Relaxed structures: amorphous SiO2/HfO2 with an oxide layer of 75% Al and 25% Be

Each slab has the added oxide between SiO2 below and HfO2 above. Learned potentials melted, quenched and relaxed it. DFT then relaxed only its middle, for up to 12 steps.

A slab (Al6Be2Hf24O107Si24), relaxed in r2SCAN:
163
Lattice="10.5 0 0 0 10.5 0 0 0 28" pbc="T T F"
O 8.038 7.598 5.083
O 9.515 9.741 5.106
O 1.297 8.131 5.168
O 1.598 0.231 5.333
O 1.614 5.299 5.286
O 8.597 4.931 5.468
O 2.584 2.646 5.582
O 6.602 9.758 5.562
Si 8.099 9.102 5.713
Si 0.568 9.525 5.666
O 4.185 0.449 6.044
Si 8.619 6.443 6.047
Si 1.216 6.733 6.009
O 0.085 3.268 6.08
Si 1.607 3.85 6.09
Si 2.69 1.112 6.165
O 10.165 6.702 6.448
Si 9.147 3.828 6.544
O 7.977 2.748 6.71
Si 5.559 10.349 6.702
O 2.138 6.81 7.344
O 8.351 9.051 7.325
O 0.426 9.484 7.292
O 6.371 1.012 7.449
O 7.773 6.522 7.42
O 2.039 4.202 7.609
O 2.243 1.185 7.735
O 9.152 0.88 7.91
Si 7.746 1.691 7.905
O 5.19 9.317 7.934
O 9.245 4.48 8.052
Si 9.56 9.828 8.08
Si 2.451 5.575 8.357
Si 8.066 5.465 8.6
O 4.051 5.562 8.602
O 6.657 4.666 8.679
Si 2.443 1.008 9.325
O 7.533 2.149 9.445
O 3.978 0.557 9.545
Si 5.327 5.134 9.52
Si 5.004 9.825 9.461
O 9.674 9.227 9.565
O 1.627 5.474 9.726
O 1.424 10.379 9.841
O 6.437 10.305 9.987
O 8.365 6.11 10.058
O 2.18 2.32 10.228
O 4.419 8.619 10.346
O 1.379 7.868 10.373
Si 0.527 9.213 10.456
Si 7.074 1.14 10.645
O 4.957 4.015 10.565
O 5.853 6.476 10.634
Si 1.783 6.452 10.997
O 3.365 6.45 11.348
Si 7.489 6.769 11.255
Si 4.587 7.473 11.446
O 7.698 8.306 11.541
O 8.286 0.656 11.555
O 5.958 1.823 11.558
Si 2.213 2.319 11.875
Si 5.128 3.145 11.928
O 0.087 9.3 12.012
O 0.965 6.003 12.291
O 1.955 0.857 12.416
O 3.672 2.739 12.4
O 1.186 3.426 12.445
O 7.608 6.015 12.666
Hf 8.565 9.682 12.782
O 4.928 7.93 12.893
O 5.884 3.896 13.113
Si 1.307 4.779 13.344
Al 1.026 10.247 13.28
O 9.973 0.356 13.742
O 2.701 4.959 14.067
Si 7.702 6.489 14.234
O 8.814 7.723 14.326
O 7.551 10.369 14.405
O 0.14 4.76 14.458
Be 4.898 7.846 14.453
O 1.834 9.342 14.486
O 8.224 2.454 14.809
O 6.308 7.038 14.884
Hf 6.357 3.51 14.972
Be 6.154 0.056 15.134
Al 9.048 0.882 15.116
O 7.924 5.085 15.055
O 5.665 1.581 15.448
O 3.669 7.14 15.45
O 5.302 9.237 15.443
Hf 9.519 3.753 15.639
Al 3.432 5.3 15.601
O 4.867 4.353 15.895
Al 9.43 8.366 15.936
O 10.39 1.978 16.061
O 0.491 7.555 16.25
Hf 2.309 8.536 16.158
O 9.641 10.088 16.217
Al 6.274 8.081 16.389
O 2.309 4.706 16.944
O 7.992 7.918 16.859
O 7.125 3.275 17.129
O 6.88 0.123 17.32
O 2.164 10.248 17.384
Hf 5.828 1.751 17.483
O 9.679 4.472 17.518
Hf 0.363 0.762 17.682
Hf 0.729 6.036 17.77
O 5.704 7.306 17.849
O 2.403 7.309 17.956
O 4.053 1.873 18.432
O 9.344 1.847 18.617
Hf 2.992 3.859 18.744
O 9.736 6.873 18.674
O 9.953 9.829 18.714
Hf 8.236 3.552 18.785
Hf 7.818 7.113 18.788
Hf 8.161 0.081 18.904
Al 3.074 0.361 18.94
Hf 4.072 7.326 19.032
O 4.223 5.229 19.102
O 3.952 9.299 19.07
O 1.652 1.618 19.191
O 6.888 1.9 19.322
O 7.21 5.279 19.311
O 1.453 5.079 19.373
O 7.136 8.886 19.436
O 2.867 0.111 20.963
O 8.117 0.111 20.967
O 2.864 3.611 20.965
O 8.117 3.611 20.969
O 2.867 7.111 20.962
O 8.118 7.11 20.967
O 0.338 0.111 21.155
O 5.589 0.111 21.159
O 0.337 3.612 21.16
O 5.587 3.609 21.159
O 0.338 7.112 21.159
O 5.591 7.11 21.158
Hf 1.453 1.862 21.446
Hf 1.452 5.363 21.446
Hf 6.703 5.359 21.45
Hf 1.454 8.861 21.444
Hf 6.705 8.861 21.449
Hf 6.704 1.861 21.451
Hf 4.117 0.109 22.549
Hf 4.116 3.609 22.55
Hf 4.117 7.11 22.546
Hf 9.37 0.11 22.55
Hf 9.367 3.61 22.553
Hf 9.368 7.111 22.552
O 2.821 1.863 22.921
O 8.073 1.863 22.926
O 2.82 5.365 22.92
O 8.071 5.362 22.925
O 2.822 8.864 22.919
O 8.073 8.863 22.924
O 0.015 1.859 22.973
O 5.264 1.86 22.976
O 0.014 5.361 22.974
O 5.262 5.359 22.971
O 0.015 8.861 22.972
O 5.264 8.859 22.972

A slab (Al6Be2Hf24O107Si24), relaxed in r2SCAN:
163
Lattice="10.5 0 0 0 10.5 0 0 0 28" pbc="T T F"
O 3.55 8.438 5.041
O 6.117 7.909 5.102
O 0.806 8.001 5.235
O 8.722 7.001 5.273
O 2.307 5.9 5.482
O 5.354 0.035 5.7
O 6.654 5.325 5.743
Si 2.321 7.546 5.663
Si 4.986 8.916 5.727
Si 7.18 6.887 5.833
O 6.625 2.439 6.104
Si 10.06 7.42 6.139
Si 6.469 0.862 6.625
O 7.717 10.283 6.568
O 0.992 3.598 6.676
Si 6.401 3.985 6.685
Si 1.484 5.181 6.73
O 0.138 6.085 6.9
O 9.618 8.591 7.191
O 4.889 4.062 7.255
O 7.299 7.582 7.318
O 2.421 7.739 7.277
O 4.834 8.659 7.333
Si 8.091 9.01 7.556
O 7.447 4.266 7.885
Si 1.266 2.675 8.01
O 2.571 5.163 7.956
O 0.709 1.144 8.123
Si 3.432 8.661 8.128
O 2.777 10.134 8.12
O 6.251 1.048 8.249
O 2.889 2.609 8.202
Si 3.678 4.028 8.322
Si 1.405 10.432 8.946
O 8.188 9.406 9.109
O 0.307 9.278 9.242
O 0.721 3.426 9.307
Si 7.817 4.013 9.473
O 7.836 2.408 9.746
O 3.573 8.407 9.748
Si 6.498 1.47 9.788
O 4.057 4.537 9.79
O 9.168 4.585 10.142
Si 9.441 9.172 10.127
O 6.635 4.712 10.333
O 5.332 2.439 10.427
O 2.025 0.02 10.463
Si 0.176 4.198 10.586
Si 5.237 4.027 10.747
O 6.548 0.229 10.758
O 0.951 5.583 10.875
O 9.268 7.841 10.996
Si 2.767 9.154 10.981
O 9.479 10.356 11.248
O 1.821 8 11.589
O 0.432 3.226 11.885
Si 1.415 6.527 12.089
O 4.865 4.447 12.24
O 3.595 9.744 12.249
Al 6.751 0.081 12.435
O 2.715 1.858 12.547
Al 8.733 7.812 12.631
O 7.099 8.826 12.738
Si 9.495 0.163 12.833
O 2.611 5.777 12.9
Si 1.183 2.283 12.981
Si 3.642 0.636 13.1
O 0.38 0.883 13.176
O 8.117 0.883 13.191
O 7.973 6.319 13.208
O 0.183 6.761 13.15
O 5.303 0.765 13.253
Si 4.138 5.405 13.339
O 4.921 6.793 13.53
O 9.607 9.261 13.783
Al 6.05 8.012 13.89
O 1.094 2.903 14.45
O 4.191 4.448 14.649
O 3.369 0.528 14.704
Si 7.849 6.065 14.781
Al 0.282 6.555 14.865
O 5.563 9.241 15.094
Al 5.081 0.465 15.162
O 7.172 7.508 15.217
Be 10.383 9.437 15.21
Al 5.542 3.681 15.359
Be 0.632 3.862 15.439
O 6.856 4.915 15.405
O 6.054 1.981 15.46
O 1.267 5.292 15.547
O 9.286 5.885 15.468
O 0.623 8.114 15.633
O 0.181 10.412 16.57
O 0.243 3.363 16.942
Hf 6.407 8.616 16.893
O 5.267 0.164 17.018
O 5.312 6.801 17.101
O 5.389 3.651 17.166
O 7.792 10.357 17.222
O 2.729 3.338 17.306
Hf 1.56 8.781 17.342
O 2.664 10.456 17.313
Hf 1.478 1.643 17.396
O 7.914 3.423 17.371
O 2.508 6.954 17.37
Hf 6.691 1.684 17.478
Hf 1.652 5.074 17.497
O 7.792 7.051 17.519
Hf 6.688 5.275 17.646
O 0.01 8.581 18.542
O 10.493 5.364 18.565
Hf 9.228 10.369 18.639
Hf 9.383 3.423 18.651
Hf 4.114 6.984 18.735
O 5.282 8.734 18.689
O 0.045 1.575 18.752
Hf 4.146 3.449 18.802
Hf 4.126 10.461 18.754
Hf 9.211 7.004 18.856
O 5.332 1.741 18.979
O 5.313 5.232 19.118
O 8.08 1.634 19.161
O 2.752 1.687 19.188
O 2.81 5.155 19.22
O 8.075 5.161 19.245
O 2.786 8.731 19.204
O 8.138 8.764 19.334
O 3.964 3.455 20.888
O 9.213 3.452 20.887
O 3.965 6.944 20.887
O 9.213 6.949 20.886
O 3.967 10.444 20.882
O 9.22 10.446 20.886
O 1.434 3.447 21.078
O 6.685 3.449 21.081
O 1.435 6.946 21.078
O 6.686 6.947 21.083
O 1.44 10.447 21.085
O 6.69 10.445 21.075
Hf 2.551 1.699 21.367
Hf 7.803 1.699 21.363
Hf 2.554 5.198 21.369
Hf 7.803 5.198 21.369
Hf 2.554 8.696 21.365
Hf 7.806 8.696 21.369
Hf 5.216 3.447 22.474
Hf 10.465 3.447 22.472
Hf 5.217 6.945 22.475
Hf 10.468 6.947 22.472
Hf 5.219 10.445 22.467
Hf 10.467 10.446 22.474
O 3.92 1.7 22.838
O 9.167 1.701 22.84
O 3.921 5.204 22.848
O 9.172 5.204 22.845
O 3.923 8.698 22.837
O 9.174 8.699 22.844
O 1.11 1.699 22.896
O 6.361 1.694 22.888
O 1.115 5.195 22.895
O 6.365 5.194 22.899
O 1.116 8.695 22.895
O 6.366 8.699 22.895

A slab (Al6Be2Hf24O107Si24), relaxed in r2SCAN:
163
Lattice="10.5 0 0 0 10.5 0 0 0 28" pbc="T T F"
O 10.174 3.996 5.186
O 0.719 6.55 5.254
O 10.313 9.225 5.347
O 7.575 3.194 5.488
O 9.475 1.37 5.577
O 2.319 4.42 5.564
O 6.128 1.006 5.664
O 4.923 3.544 5.839
Si 0.816 5 5.818
Si 9.132 2.937 5.894
Si 0.765 8.012 5.957
O 2.261 8.677 6.018
O 4.152 6.164 6.107
Si 10.264 0.127 6.231
Si 6.217 2.586 6.165
O 5.412 8.695 6.241
Si 3.755 4.588 6.337
O 3.888 0.28 6.417
O 1.303 0.606 6.447
Si 5.433 10.312 6.558
Si 2.505 10.096 6.82
Si 4.936 7.294 6.983
O 0.504 5.069 7.416
O 6.242 6.45 7.43
O 9.269 3.171 7.499
O 0.287 7.834 7.502
O 9.679 10.195 7.694
O 6.409 2.52 7.79
O 3.454 4.271 7.901
O 8.171 8.088 7.851
O 6.099 10.469 8.041
Si 9.75 4.507 8.284
O 4.032 7.667 8.287
Si 9.619 8.668 8.252
O 8.523 5.543 8.41
Si 7.463 6.754 8.423
O 2.544 9.824 8.412
Si 6.594 1.3 8.851
Si 3.337 8.771 9.312
Si 3.457 3.701 9.405
O 3.225 2.059 9.527
O 7.88 0.921 9.807
O 6.767 7.01 9.815
O 9.839 8.41 9.808
O 10.165 4.29 9.866
O 2.176 4.404 10.022
O 5.596 1.601 10.069
O 4.221 9.89 10.144
O 4.734 4.194 10.264
Si 4.144 1.018 10.39
O 2.25 8.205 10.37
Si 0.904 4.097 10.925
Si 7.91 0.533 11.414
O 0.892 2.558 11.416
Si 6.925 6.841 11.394
Si 9.399 8.242 11.354
O 0.944 10.49 11.395
O 8.476 9.538 11.627
O 8.521 6.946 11.725
Si 1.564 8.965 11.663
Si 5.078 4.504 11.841
O 6.403 5.427 11.884
O 3.904 1.087 12.011
O 9.113 1.469 12.041
O 6.128 8.084 11.989
Si 0.318 1.274 12.163
O 0.28 8.125 12.165
O 1.183 4.981 12.275
O 6.64 0.611 12.438
O 3.822 5.354 12.465
O 5.459 3.207 12.65
Be 3.655 10.238 12.719
O 2.7 9.132 12.753
Al 5.342 1.626 13.268
Si 2.476 4.936 13.299
Be 9.195 1.71 13.715
Hf 6.242 8.997 13.683
O 0.196 1.296 13.777
O 2.784 3.501 13.941
O 4.65 10.304 13.927
O 8.226 2.502 14.476
O 7.891 9.484 14.518
O 2.406 6.001 14.603
O 5.273 7.639 14.625
O 10.432 4.646 14.701
O 5.01 1.934 15.066
Al 3.726 7.14 15.178
O 10.496 8.386 15.342
Al 3.288 2.741 15.4
Hf 8.686 4.14 15.393
Al 3.646 10.29 15.414
O 2.47 1.108 15.544
O 6.945 5.145 15.476
O 2.922 8.693 15.472
Al 9.048 9.176 15.733
Hf 0.929 5.274 16.285
Al 1.361 8.575 16.299
O 1.837 3.345 16.494
O 9.651 0.172 16.633
O 4.144 6.313 16.716
Hf 0.787 1.442 16.813
O 9.557 5.836 16.767
O 9.734 3.027 16.874
O 4.294 3.367 16.899
O 4.522 10.454 16.933
Hf 5.823 5.146 17.038
Hf 5.639 1.7 17.163
O 1.631 7.087 17.173
O 8.186 8.573 17.185
O 1.592 9.933 17.417
O 6.886 3.405 17.567
O 7.2 0.899 18.072
O 6.856 6.278 18.194
Hf 8.722 6.771 18.333
O 1.803 4.991 18.423
Hf 8.72 10.143 18.411
O 1.931 1.627 18.474
Hf 2.957 3.394 18.493
Hf 3.132 6.601 18.494
Hf 3.214 10.354 18.535
Hf 8.615 3.083 18.551
O 4.481 1.566 18.92
O 3.88 8.471 18.935
O 9.724 1.418 19.001
O 4.376 4.972 18.986
O 9.37 4.862 19.07
O 9.719 8.437 19.097
O 3.176 3.21 20.647
O 3.168 6.696 20.65
O 3.175 10.2 20.649
O 8.427 10.199 20.65
O 8.427 3.212 20.651
O 8.418 6.696 20.652
O 0.451 3.201 20.842
O 5.702 3.205 20.844
O 0.445 6.698 20.846
O 0.451 10.196 20.838
O 5.697 10.201 20.845
O 5.694 6.704 20.851
Hf 9.838 1.448 21.132
Hf 4.586 1.454 21.133
Hf 9.828 4.948 21.137
Hf 4.581 4.952 21.137
Hf 9.832 8.447 21.134
Hf 4.581 8.451 21.137
Hf 1.918 3.201 22.229
Hf 7.169 3.204 22.234
Hf 1.913 6.696 22.233
Hf 7.165 6.701 22.237
Hf 1.917 10.197 22.229
Hf 7.167 10.201 22.231
O 3.209 1.453 22.598
O 8.46 1.453 22.598
O 3.205 4.95 22.608
O 8.454 4.952 22.613
O 3.205 8.449 22.604
O 8.457 8.449 22.602
O 0.77 1.446 22.657
O 6.02 1.452 22.659
O 0.763 4.948 22.663
O 6.013 4.952 22.666
O 0.766 8.449 22.662
O 6.016 8.456 22.667

A slab (Al6Be2Hf24O107Si24), relaxed in r2SCAN:
163
Lattice="10.5 0 0 0 10.5 0 0 0 28" pbc="T T F"
O 3.506 0.895 5.018
O 6.03 0.002 5.145
O 8.492 1.073 5.246
O 0.724 1.404 5.168
O 3.828 8.836 5.457
Si 4.524 10.298 5.681
Si 2.151 1.126 5.9
Si 9.848 1.529 6.025
O 1.508 7.546 6.018
Si 7.138 0.727 6.09
O 4.62 3.964 6.13
O 7.426 4.479 6.074
O 1.972 4.996 6.227
O 9.909 5.659 6.308
O 9.697 3.078 6.432
Si 2.565 8.672 6.501
O 1.912 10.171 6.622
O 6.497 2.115 6.661
Si 6.124 3.7 6.733
Si 0.924 6.165 6.692
O 2.488 2.455 6.796
Si 3.104 3.962 6.797
Si 8.919 4.444 6.78
O 4.598 0.019 7.319
O 9.974 0.565 7.338
O 7.571 10.186 7.274
O 3.237 8.404 7.975
Si 8.942 10.105 8.156
O 6.092 4.233 8.276
O 3.309 4.565 8.262
O 0.801 6.593 8.261
O 8.658 4.427 8.398
O 9.435 8.549 8.391
Si 4.135 9.627 8.604
O 5.681 9.362 9.221
Si 7.267 4.638 9.293
Si 10.449 7.611 9.255
O 4.543 2.456 9.532
O 8.29 0.022 9.588
Si 3.65 3.768 9.646
O 6.583 6.003 9.965
O 3.419 9.961 10.004
O 0.79 8.714 10.123
Si 6.836 10.024 10.248
O 2.233 3.187 10.307
O 9.722 6.669 10.368
O 7.531 3.623 10.514
O 4.202 7.455 10.627
Be 4.879 1.545 10.681
O 4.286 4.86 10.675
Si 5.211 6.179 10.854
O 1.167 0.756 10.971
O 6.132 0.792 10.967
Si 3.779 8.894 11.223
Si 2.16 1.963 11.331
O 7.189 8.937 11.386
Si 0.979 9.677 11.408
O 3.617 1.395 11.756
O 0.405 4.738 11.79
Si 9.891 6.029 11.846
Si 7.948 3.752 12.059
O 2.388 9.117 12.086
O 8.48 5.303 12.324
O 9.249 2.811 12.429
O 5.596 6.254 12.427
O 4.831 9.356 12.37
O 10.329 9.701 12.513
O 1.523 2.662 12.792
Si 0.09 3.577 12.863
O 0.052 7.001 12.926
O 6.709 3.308 12.965
Al 6.678 9.405 13.004
Hf 3.918 0.276 13.626
O 7.98 10.396 13.6
Si 5.82 6.727 13.946
Si 9.514 10.165 13.857
O 3.939 2.257 14.093
O 6.808 7.993 14.148
Al 2.471 3.229 14.301
Hf 5.396 3.701 14.341
O 0.161 4.077 14.401
O 3.342 4.759 14.363
O 10.244 0.913 14.562
Al 0.216 7.376 14.591
O 2.387 10.305 14.64
O 4.462 7.305 14.701
O 5.448 10.123 14.654
O 6.201 5.433 14.794
O 9.767 8.874 14.937
O 9.464 6.425 15.448
Al 1.175 0.71 15.474
Al 3.279 6.182 15.54
O 1.765 7.287 15.576
O 1.858 2.375 15.722
Al 9.743 4.734 15.805
O 5.876 2.96 16.022
Hf 5.534 8.701 16.143
Hf 8.528 7.973 16.535
O 8.505 3.984 16.78
O 6.771 7.25 16.765
O 3.307 4.863 16.886
O 7.343 9.728 16.896
O 0.972 10.18 16.927
O 0.546 4.882 17.03
O 4.036 7.306 17.133
O 3.974 9.812 17.076
Hf 2.326 8.572 17.314
Hf 1.897 3.384 17.514
Hf 6.668 3.443 17.693
O 0.124 2.375 17.945
Be 9.275 3.252 18.109
O 9.646 7.438 18.054
O 5.665 1.704 18.354
O 8.102 2.197 18.419
O 2.538 1.763 18.51
Hf 7.397 0.336 18.63
Hf 3.814 5.817 18.606
O 2.015 7.077 18.609
Hf 4.128 0.511 18.717
Hf 0.59 0.592 18.715
Hf 0.233 5.964 18.738
O 5.495 4.644 18.881
O 2.24 9.749 19.126
O 9.303 10.17 19.071
O 9.442 4.454 19.185
O 2.221 4.566 19.181
O 5.724 9.759 19.217
O 0.488 0.522 20.81
O 3.984 0.52 20.814
O 7.487 0.521 20.816
O 0.49 5.77 20.806
O 3.975 5.771 20.806
O 7.48 5.77 20.802
O 0.489 3.244 21.009
O 3.987 3.244 21.007
O 7.491 3.245 21.004
O 0.483 8.496 21.002
O 3.982 8.495 21.008
O 7.484 8.494 20.999
Hf 2.237 4.362 21.295
Hf 5.737 4.36 21.288
Hf 9.24 4.359 21.291
Hf 2.233 9.612 21.295
Hf 5.734 9.612 21.298
Hf 9.235 9.612 21.294
Hf 0.489 1.773 22.398
Hf 3.988 1.775 22.398
Hf 7.489 1.777 22.398
Hf 0.483 7.026 22.391
Hf 3.98 7.022 22.392
Hf 7.482 7.025 22.387
O 2.236 0.481 22.77
O 5.737 0.482 22.771
O 9.242 0.481 22.768
O 2.24 2.924 22.825
O 5.741 2.924 22.817
O 9.238 2.925 22.825
O 2.234 5.732 22.768
O 5.73 5.731 22.757
O 9.233 5.734 22.758
O 2.229 8.175 22.821
O 5.735 8.172 22.82
O 9.23 8.174 22.819

A slab (Al6Be2Hf24O107Si24), relaxed in r2SCAN:
163
Lattice="10.5 0 0 0 10.5 0 0 0 28" pbc="T T F"
O 4.682 3.587 5.141
O 3.889 1.062 5.225
O 5.248 6.187 5.218
O 7.399 4.626 5.253
O 4.439 8.883 5.315
O 2.062 2.992 5.577
Si 5.783 4.693 5.636
O 0.279 1.008 5.657
O 9.86 3.636 5.829
Si 3.622 2.554 5.864
O 8.658 9.953 5.914
O 9.553 6.292 5.987
Si 5.192 7.603 6.013
Si 4.602 10.347 6.022
Si 0.587 2.57 6.149
O 6.201 0.14 6.19
Si 8.778 4.847 6.153
O 6.732 8.081 6.29
O 0.325 8.695 6.424
Si 10.162 10.208 6.455
Si 7.301 9.563 6.692
Si 10.303 7.266 7.078
O 5.727 4.439 7.229
O 4.367 7.405 7.383
O 3.867 2.398 7.483
O 4.069 10.345 7.567
O 8.222 4.952 7.7
O 1.017 6.368 7.694
O 0.714 2.523 7.765
O 10.142 0.188 8.009
O 9.318 7.638 8.322
O 7.586 9.566 8.295
Si 6.739 4.906 8.386
Si 4.22 1.172 8.509
Si 10.347 1.604 8.776
O 6.079 6.285 8.875
Si 4.479 6.776 8.856
O 3.289 5.717 8.979
O 5.742 1.266 9.139
O 8.98 2.391 9.107
Si 1.683 5.932 9.139
Si 8.075 8.289 9.107
O 6.838 3.902 9.596
O 1.121 4.56 9.783
O 3.578 0.962 9.999
O 4.585 7.864 10.025
O 0.722 1.275 10.085
Si 8.248 3.379 10.186
O 1.388 7.096 10.209
O 9.162 4.705 10.525
O 7.324 8.031 10.454
Si 5.127 0.892 10.651
Si 0.161 4.437 11.098
Si 5.696 8.337 11.138
O 5.643 9.938 11.102
O 7.912 2.584 11.478
Si 0.74 1.493 11.714
O 5.447 1.9 11.822
O 0.092 3.017 11.808
Si 1.326 7.119 11.855
O 0.134 8.16 12.147
O 0.712 5.541 12.215
O 10.308 0.266 12.276
O 2.702 7.372 12.538
O 5.472 7.682 12.541
O 2.04 1.604 12.605
Si 6.823 2.275 12.643
Si 0.065 9.415 13.173
O 7.649 1.082 13.325
O 6.499 3.56 13.541
Al 4.068 7.474 13.691
Be 0.918 5.146 13.898
O 9.14 9.283 14.008
O 1.259 9.494 14.178
Al 1.798 2.105 14.306
O 1.818 3.958 14.33
O 3.916 6.038 14.63
O 4.074 9.052 14.606
O 5.42 1.295 14.765
O 0.118 1.726 14.802
O 0.493 6.289 14.752
Hf 8.845 0.948 14.864
O 7.446 7.187 15.152
Si 8.267 8.543 15.223
Al 5.402 10.128 15.206
O 2.861 1.058 15.254
Hf 5.853 3.085 15.371
Al 2.998 4.829 15.414
Al 2.438 9.718 15.448
O 7.204 9.783 15.45
O 7.805 2.335 15.815
O 3.931 3.463 16.037
O 9.385 8.348 16.406
Hf 0.511 6.842 16.61
O 2.021 8.241 16.565
O 6.29 4.694 16.765
O 2.035 5.383 16.858
O 4.85 10.16 16.889
O 9.299 0.357 16.96
O 1.794 0.103 17.085
O 9.164 5.758 17.11
Hf 7.172 6.498 17.064
Hf 3.595 1.508 17.27
O 5.723 2.149 17.39
O 5.332 7.325 17.413
Al 0.373 1.306 17.568
O 1.695 2.521 17.603
Hf 7.721 1.661 17.755
O 9.622 2.62 17.932
Be 4.14 6.852 18.225
O 7.442 8.226 18.28
Hf 9.163 9.261 18.419
Hf 2.209 4.221 18.534
Hf 5.459 9.143 18.509
Hf 5.598 3.936 18.582
Hf 9.058 4.412 18.606
O 0.288 8.07 18.564
Hf 2.003 9.223 18.551
O 3.826 2.966 18.791
O 3.942 5.475 18.903
O 3.672 8.123 18.931
O 7.31 0.113 18.954
O 0.275 0.21 19.04
O 3.721 0.209 18.998
O 7.401 3.085 19.044
O 0.405 5.142 19.044
O 7.261 5.548 19.01
O 2.064 4.261 20.671
O 5.562 4.26 20.67
O 9.058 4.262 20.673
O 2.073 9.511 20.667
O 5.574 9.51 20.672
O 9.069 9.513 20.668
O 2.066 1.54 20.861
O 5.567 1.539 20.868
O 9.066 1.543 20.864
O 2.067 6.789 20.865
O 5.569 6.79 20.867
O 9.068 6.79 20.866
Hf 0.316 0.427 21.147
Hf 3.816 0.426 21.151
Hf 7.317 0.426 21.154
Hf 0.316 5.676 21.154
Hf 3.817 5.676 21.152
Hf 7.316 5.675 21.155
Hf 2.064 3.012 22.254
Hf 5.563 3.014 22.256
Hf 9.063 3.012 22.258
Hf 2.07 8.264 22.253
Hf 5.571 8.263 22.257
Hf 9.07 8.263 22.255
O 0.309 4.308 22.627
O 3.812 4.311 22.628
O 7.307 4.308 22.631
O 0.319 9.559 22.62
O 3.821 9.562 22.628
O 7.322 9.559 22.63
O 0.316 1.865 22.678
O 3.811 1.868 22.677
O 7.315 1.865 22.682
O 0.32 7.117 22.681
O 3.819 7.12 22.677
O 7.321 7.116 22.682

A slab (Al6Be2Hf24O107Si24), relaxed in r2SCAN:
163
Lattice="10.5 0 0 0 10.5 0 0 0 28" pbc="T T F"
O 6.951 3.549 5.105
O 6.337 0.711 5.175
O 8.089 6.135 5.431
O 4.456 2.57 5.476
O 9.718 8.455 5.488
Si 6.037 2.273 5.617
O 1.895 8.942 5.639
O 7.079 8.586 5.657
O 0.237 0.528 5.782
Si 8.378 7.651 6.023
O 2.039 2.406 6.112
Si 7.242 4.876 6.077
Si 0.393 9.435 6.081
O 4.548 9.423 6.146
Si 6.135 9.835 6.096
O 3.613 6.975 6.167
O 5.799 5.492 6.471
Si 3.227 8.515 6.494
O 9.952 2.892 6.603
Si 0.662 1.818 6.688
Si 3.451 2.865 6.731
O 3.433 4.455 7.013
Si 4.321 5.8 7.037
O 6.229 2.314 7.214
O 8.01 4.345 7.422
O 8.595 7.397 7.61
O 6.647 10.227 7.594
O 0.296 9.447 7.694
Si 8.977 3.139 7.886
O 3.767 2.085 8.149
O 2.76 8.645 8.068
Si 6.831 1.205 8.215
O 0.946 1.65 8.299
O 8.358 1.677 8.317
O 4.397 6.359 8.534
Si 1.286 8.733 8.756
O 0.512 7.299 8.932
Si 9.373 7.314 9
O 9.823 3.454 9.234
O 5.932 1.337 9.546
Si 0.598 2.511 9.643
Si 4.405 1.915 9.67
O 8.897 6.014 9.846
O 8.895 8.58 9.896
O 1.705 3.627 10.054
Si 4.539 6.361 10.128
O 1.229 9.51 10.127
O 3.503 0.831 10.455
O 4.971 7.858 10.575
O 4.53 3.186 10.698
O 5.727 5.401 10.711
O 3.103 5.864 10.691
O 0.35 1.425 10.826
Si 1.888 4.86 11.12
O 0.583 5.825 11.247
Si 9.491 5.838 11.341
Si 0.668 10.412 11.347
Si 8.668 8.713 11.489
Si 5.384 4.145 11.7
O 7.126 9.131 11.721
Si 5.593 8.571 11.889
Si 3.454 0.393 12.03
O 9.81 9.752 11.996
O 9.001 4.559 12.151
O 8.914 7.19 12.191
O 6.682 3.401 12.328
O 4.612 9.783 12.301
O 1.944 10.327 12.341
O 2.133 4.24 12.553
O 3.674 1.588 13.044
O 4.704 4.91 13.031
Si 7.869 4.08 13.23
O 5.602 7.582 13.159
Al 3.1 4.833 13.848
O 7.241 5.492 13.823
Be 5.575 6.07 13.854
Be 8.335 6.676 13.935
O 0.88 1.742 14.322
O 8.605 3.203 14.349
Al 2.6 1.881 14.361
O 2.169 6.108 14.651
O 7.718 7.871 14.69
O 9.79 6.636 14.763
O 3.053 3.511 14.975
Al 10.105 2.551 15.124
Hf 5.804 8.485 15.15
O 4.743 6.557 15.189
Al 0.598 5.618 15.361
O 6.497 10.243 15.544
Al 9.224 8.17 15.575
O 9.373 9.877 15.616
O 3.325 1.219 15.898
O 0.405 3.947 15.913
Hf 3.087 6.893 16.46
O 4.09 8.813 16.48
O 9.212 1.958 16.629
Hf 8.008 0.202 16.761
Hf 2.601 3.164 16.925
O 1.156 6.081 16.948
O 1.516 8.665 16.941
O 6.534 8 16.975
O 6.733 1.893 17.067
O 3.506 5.017 17.133
O 6.503 5.153 17.12
O 1.358 1.523 17.201
Hf 2.638 10.338 17.184
O 9.082 7.867 17.357
Hf 7.884 3.56 17.485
O 8.89 5.401 17.581
Al 7.619 6.675 17.585
O 4.126 2.978 18.25
O 4.115 6.981 18.405
O 9.354 10.42 18.411
Hf 10.432 1.608 18.538
Hf 0.187 5.127 18.476
Hf 5.042 5.063 18.464
Hf 5.312 8.615 18.465
Hf 0.141 8.691 18.462
O 4.139 10.441 18.505
Hf 5.469 1.532 18.563
O 9.33 3.298 18.831
O 1.423 3.532 18.808
O 6.66 10.298 18.853
O 1.381 10.32 18.998
O 6.554 3.421 19.052
O 6.663 6.871 19.087
O 0.901 6.926 19.153
O 0.158 1.637 20.642
O 5.407 1.638 20.649
O 0.158 5.138 20.644
O 5.407 5.137 20.65
O 0.159 8.637 20.645
O 5.408 8.637 20.649
O 2.685 1.632 20.844
O 7.933 1.633 20.845
O 2.685 5.133 20.843
O 7.934 5.134 20.844
O 2.687 8.633 20.841
O 7.936 8.632 20.845
Hf 1.573 3.383 21.127
Hf 6.822 3.383 21.133
Hf 1.573 6.883 21.127
Hf 6.822 6.883 21.133
Hf 1.574 10.383 21.128
Hf 6.823 10.382 21.134
Hf 4.158 1.631 22.234
Hf 9.411 1.632 22.228
Hf 4.157 5.132 22.233
Hf 9.41 5.132 22.229
Hf 4.158 8.631 22.232
Hf 9.411 8.631 22.231
O 0.205 3.384 22.599
O 5.454 3.384 22.607
O 0.206 6.885 22.602
O 5.454 6.886 22.607
O 0.205 10.386 22.601
O 5.454 10.384 22.606
O 3.013 3.383 22.655
O 8.265 3.383 22.655
O 3.012 6.882 22.654
O 8.265 6.882 22.658
O 3.013 10.382 22.656
O 8.265 10.382 22.656
